Relaxed structures from a DFT study of the gas-phase ligand exchange In(CH3)3 + SiH2I2 → In(CH3)2I + SiH2ICH3

They can include metastable forms and fragments. Learned potentials proposed many of the starting structures.

The products' complex (3 C, 11 H, 2 I, 1 In and 1 Si atoms, singlet), relaxed in ωB97X-D3(BJ):
18
pbc="F F F"
In 0.468 -0.172 -1.451
C -1.507 -0.266 2.143
H -1.619 -0.768 1.173
H -1.905 0.757 2.074
H -2.097 -0.822 2.891
C -1.457 0.763 -1.454
H -1.539 1.465 -0.611
H -1.62 1.324 -2.386
H -2.243 0 -1.356
C 2.248 0.123 -2.592
H 2.139 -0.341 -3.584
H 2.466 1.193 -2.729
H 3.093 -0.355 -2.077
I 0.343 -2.666 -0.449
Si 0.268 -0.246 2.671
H 0.466 0.489 3.943
H 0.917 -1.568 2.732
I 1.579 1.089 1.062
